Relaxed surfaces of HfNbO4 (P21/c)

Miller indices refer to the conventional cell with roughly a = 10.2 Å, b = 5.1 Å, c = 5.3 Å, beta = 101.0°. A slab's termination, or an adsorbate's site, needn't be the most stable one. Unless it was free, the lattice is the bulk crystal's, which may come from another functional.

A (21-1) slab with H added as an adsorbate (HHf12Nb12O48, net moment 11 μB), relaxed in RPBE with the first 46 atoms held:
73
Lattice="7.4698 0 0 -1.185 11.815 0 0 0 23.8773" pbc="T T F"
O 0.083 1.663 6.218
O 3.291 7.522 6.337
O 2.609 4.674 6.714
O 5.799 10.425 6.691
O 6.281 4.327 6.786
O 1.863 10.151 6.88
Hf 0.804 3.272 7.115
O 2.631 2.179 7.201
Nb 4.092 9.179 7.193
O 5.843 8.044 7.268
O 5.029 1.577 7.361
Hf 4.259 3.562 7.439
O 0.779 7.489 7.434
Nb -0.029 9.47 7.479
Hf 3.373 0.263 7.711
Hf 6.821 0.527 7.706
Nb 6.543 6.173 7.694
Nb 2.506 6.491 7.716
O 4.545 5.648 8.192
O 0.184 11.559 8.215
O 0.755 5.146 8.416
O 3.891 11.003 8.41
O 0.092 2.306 8.72
O 3.256 8.195 8.763
O 3.969 3.493 9.447
O -0.374 9.415 9.449
O 3.293 0.643 9.806
O 6.458 6.635 9.788
O 6.954 0.138 10.033
O 2.654 6.127 10.01
Hf 4.735 5.285 10.308
Nb 0.391 11.149 10.316
O 2.123 10.073 10.541
O 6.442 4.165 10.56
Hf 0.656 5.468 10.611
Nb 3.783 11.332 10.619
Hf -0.213 2.244 10.766
O 1.471 3.547 10.817
Nb 2.945 8.195 10.758
O 4.605 9.453 10.836
Hf 3.177 2.427 11.07
Nb 6.337 8.378 11.061
O 0.959 7.574 11.344
O 5.258 1.585 11.368
O 1.454 1.076 11.59
O 4.619 7.068 11.571
O 3.911 4.268 11.955
O -0.408 10.142 11.953
O 3.412 11.351 12.609
O 0.319 5.423 12.659
O 7.206 2.562 12.992
O 2.831 8.553 12.96
O 3.291 2.082 13.197
O 6.538 7.99 13.16
Nb 5.399 1.214 13.668
Hf 1.088 7.202 13.669
Hf 4.537 7.47 13.672
O 7.066 0.177 13.812
Nb 1.329 1.595 13.842
Hf 3.643 4.185 13.943
Nb -0.728 10.077 13.894
O 2.883 6.18 14.015
O 5.283 5.567 14.222
Nb 2.596 10.363 14.182
O 0.83 11.501 14.159
Hf -0.364 4.468 14.283
O 1.682 3.515 14.535
O 4.857 9.393 14.502
O 5.288 3.038 14.611
O 0.92 9.11 14.68
O 4.59 0.217 15.034
O 0.362 6.077 15.164
H 0.71 1.529 15.516
